Relaxed surfaces of Ca2SnGe2 (P4/mbm)

Miller indices refer to the conventional cell with roughly a = 7.4 Å, c = 4.5 Å. A slab's termination, or an adsorbate's site, needn't be the most stable one. Unless it was free, the lattice is the bulk crystal's, which may come from another functional.

A (110) slab with Sn4 beyond the crystal's formula (Ca8Ge8Sn8), relaxed in r2SCAN:
24
Lattice="4.457 0 0 0 10.4863 0 0 0 27.0323" pbc="T T F"
Sn 0 7.865 7.933
Sn 2.228 5.277 8.397
Sn 2.228 10.453 8.397
Ca 0 2.622 9.002
Ge 2.228 7.865 9.718
Ge 2.228 1.345 10.811
Ge 2.228 3.898 10.811
Ca 0 5.99 11.019
Ca 0 9.739 11.019
Ge 2.228 7.865 12.217
Ca 0 2.622 12.686
Sn 2.228 0 13.516
Sn 2.228 5.243 13.516
Ca 0 7.865 14.346
Ge 2.228 2.622 14.815
Ca 0 0.747 16.013
Ca 0 4.496 16.013
Ge 2.228 6.588 16.221
Ge 2.228 9.141 16.221
Ge 2.228 2.622 17.315
Ca 0 7.865 18.031
Sn 2.228 0.034 18.635
Sn 2.228 5.21 18.635
Sn 0 2.622 19.099

A (110) slab with Ca2Sn6 beyond the crystal's formula (Ca18Ge16Sn14), relaxed in r2SCAN:
48
Lattice="8.914 0 0 0 10.4863 0 0 0 27.0323" pbc="T T F"
Ca 4.457 7.865 7.719
Sn 0 7.865 7.988
Sn 2.263 5.308 8.38
Sn 6.651 5.308 8.38
Sn 2.263 10.422 8.38
Sn 6.651 10.422 8.38
Ca 0 2.622 8.954
Ca 4.457 2.622 8.995
Ge 2.264 7.865 9.74
Ge 6.65 7.865 9.74
Ge 2.223 1.337 10.774
Ge 6.691 1.337 10.774
Ge 2.223 3.906 10.774
Ge 6.691 3.906 10.774
Ca 0 6.001 11.004
Ca 4.457 5.995 11.048
Ca 0 9.728 11.004
Ca 4.457 9.734 11.048
Ge 2.211 7.865 12.251
Ge 6.703 7.865 12.251
Ca 0 2.622 12.636
Ca 4.457 2.622 12.668
Sn 2.222 0 13.516
Sn 6.692 0 13.516
Sn 2.222 5.243 13.516
Sn 6.692 5.243 13.516
Ca 0 7.865 14.396
Ca 4.457 7.865 14.365
Ge 2.211 2.622 14.781
Ge 6.703 2.622 14.781
Ca 0 0.758 16.028
Ca 4.457 0.752 15.984
Ca 0 4.485 16.028
Ca 4.457 4.491 15.984
Ge 2.223 6.58 16.258
Ge 6.691 6.58 16.258
Ge 2.223 9.149 16.258
Ge 6.691 9.149 16.258
Ge 2.264 2.622 17.293
Ge 6.65 2.622 17.293
Ca 4.457 7.865 18.037
Ca 0 7.865 18.078
Sn 2.263 0.064 18.653
Sn 6.651 0.064 18.653
Sn 2.263 5.179 18.653
Sn 6.651 5.179 18.653
Sn 0 2.622 19.044
Ca 4.457 2.622 19.313

A (110) slab with Ca2Sn2 beyond the crystal's formula (Ca10Ge8Sn6), relaxed in r2SCAN:
24
Lattice="4.457 0 0 0 10.4863 0 0 0 27.0323" pbc="T T F"
Ca 0 7.865 7.77
Sn 2.228 5.371 8.373
Sn 2.228 10.358 8.373
Ca 0 2.622 8.955
Ge 2.228 7.865 9.774
Ge 2.228 1.341 10.746
Ge 2.228 3.902 10.746
Ca 0 6.022 11.035
Ca 0 9.707 11.035
Ge 2.228 7.865 12.304
Ca 0 2.622 12.625
Sn 2.228 0 13.516
Sn 2.228 5.243 13.516
Ca 0 7.865 14.408
Ge 2.228 2.622 14.729
Ca 0 0.779 15.998
Ca 0 4.464 15.998
Ge 2.228 6.584 16.286
Ge 2.228 9.145 16.286
Ge 2.228 2.622 17.258
Ca 0 7.865 18.077
Sn 2.228 0.128 18.66
Sn 2.228 5.115 18.66
Ca 0 2.622 19.263

A (110) slab with Ca2Sn beyond the crystal's formula (Ca20Ge18Sn10), relaxed in r2SCAN:
48
Lattice="4.457 0 0 0 20.9726 0 0 0 27.0323" pbc="T T F"
Ca 0 7.893 7.715
Ca 0 17.99 7.903
Sn 2.228 5.379 8.302
Sn 2.228 10.397 8.348
Sn 2.228 20.628 8.366
Ge 2.228 15.893 8.741
Ca 0 2.566 8.915
Ca 0 13.308 9.035
Ge 2.228 7.884 9.715
Ge 2.228 18.261 9.885
Ge 2.228 3.877 10.646
Ge 2.228 1.287 10.673
Ge 2.228 11.853 10.731
Ge 2.228 14.413 10.872
Ca 0 6.021 10.959
Ca 0 9.73 10.987
Ca 0 20.154 11.054
Ca 0 16.482 11.164
Ge 2.228 7.883 12.242
Ge 2.228 18.339 12.4
Ca 0 2.606 12.537
Ca 0 13.074 12.685
Sn 2.228 5.253 13.415
Sn 2.228 0 13.516
Sn 2.228 10.486 13.516
Sn 2.228 15.719 13.617
Ca 0 7.898 14.348
Ca 0 18.367 14.496
Ge 2.228 2.633 14.633
Ge 2.228 13.09 14.791
Ca 0 4.491 15.869
Ca 0 0.819 15.979
Ca 0 11.242 16.046
Ca 0 14.952 16.074
Ge 2.228 6.559 16.16
Ge 2.228 9.12 16.301
Ge 2.228 17.095 16.386
Ge 2.228 19.685 16.359
Ge 2.228 2.711 17.148
Ge 2.228 13.088 17.318
Ca 0 7.665 17.998
Ca 0 18.406 18.118
Ge 2.228 5.08 18.291
Sn 2.228 0.345 18.666
Sn 2.228 10.576 18.684
Sn 2.228 15.594 18.731
Ca 0 2.982 19.129
Ca 0 13.08 19.317

A (110) slab with Ca2Sn4 beyond the crystal's formula (Ca18Ge16Sn12), relaxed in r2SCAN:
46
Lattice="8.914 0 0 0 10.4863 0 0 0 27.0323" pbc="T T F"
Ca 0 7.865 7.757
Sn 2.318 5.372 8.422
Sn 6.596 5.372 8.422
Sn 2.318 10.357 8.422
Sn 6.596 10.357 8.422
Ca 0 2.622 9.007
Ca 4.457 2.622 8.986
Ge 2.228 7.865 9.717
Ge 6.686 7.865 9.717
Ge 2.218 1.342 10.775
Ge 6.696 1.342 10.775
Ge 2.218 3.901 10.775
Ge 6.696 3.901 10.775
Ca 0 6.024 11.03
Ca 4.457 6.029 11.003
Ca 0 9.705 11.03
Ca 4.457 9.701 11.003
Ge 2.237 7.865 12.24
Ge 6.677 7.865 12.24
Ca 4.457 2.622 12.648
Ca 0 2.622 12.665
Sn 2.237 0 13.516
Sn 6.677 0 13.516
Sn 2.237 5.243 13.516
Sn 6.677 5.243 13.516
Ca 0 7.865 14.367
Ca 4.457 7.865 14.384
Ge 2.237 2.622 14.792
Ge 6.677 2.622 14.792
Ca 0 0.781 16.002
Ca 4.457 0.786 16.03
Ca 0 4.462 16.002
Ca 4.457 4.458 16.03
Ge 2.218 6.585 16.257
Ge 6.696 6.585 16.257
Ge 2.218 9.144 16.257
Ge 6.696 9.144 16.257
Ge 2.228 2.622 17.315
Ge 6.686 2.622 17.315
Ca 0 7.865 18.025
Ca 4.457 7.865 18.047
Sn 2.318 0.129 18.611
Sn 6.596 0.129 18.611
Sn 2.318 5.114 18.611
Sn 6.596 5.114 18.611
Ca 0 2.622 19.275

A (110) slab with Ca4Sn2 beyond the crystal's formula (Ca20Ge16Sn10), relaxed in r2SCAN:
46
Lattice="8.914 0 0 0 10.4863 0 0 0 27.0323" pbc="T T F"
Ca 0.035 8.089 7.763
Ca 4.422 8.089 7.763
Sn 2.228 5.479 8.233
Sn 2.228 10.417 8.45
Sn 6.685 10.456 8.528
Ca 4.461 2.547 9.064
Ca 8.91 2.547 9.064
Ge 6.685 7.903 9.64
Ge 2.228 7.922 9.766
Ge 2.228 3.939 10.693
Ge 6.685 3.895 10.736
Ge 2.228 1.378 10.799
Ge 6.685 1.391 10.921
Ca 4.472 6.026 10.921
Ca 8.899 6.026 10.921
Ca 4.466 9.726 11.076
Ca 8.905 9.726 11.076
Ge 6.685 7.879 12.207
Ge 2.228 7.898 12.275
Ca 0.045 2.721 12.671
Ca 4.412 2.721 12.671
Sn 6.685 5.157 13.389
Sn 2.228 0.002 13.549
Sn 6.685 10.484 13.483
Sn 2.228 5.329 13.643
Ca 4.502 7.765 14.361
Ca 8.869 7.765 14.361
Ge 2.228 2.607 14.825
Ge 6.685 2.588 14.757
Ca 0.009 0.76 15.957
Ca 4.448 0.76 15.957
Ca 0.015 4.46 16.111
Ca 4.442 4.46 16.111
Ge 2.228 9.095 16.111
Ge 6.685 9.108 16.233
Ge 6.685 6.547 16.339
Ge 2.228 6.591 16.296
Ge 6.685 2.564 17.266
Ge 2.228 2.583 17.392
Ca 0.004 7.939 17.968
Ca 4.453 7.939 17.968
Sn 2.228 0.03 18.504
Sn 6.685 0.07 18.582
Sn 6.685 5.008 18.799
Ca 4.492 2.397 19.269
Ca 8.879 2.397 19.269
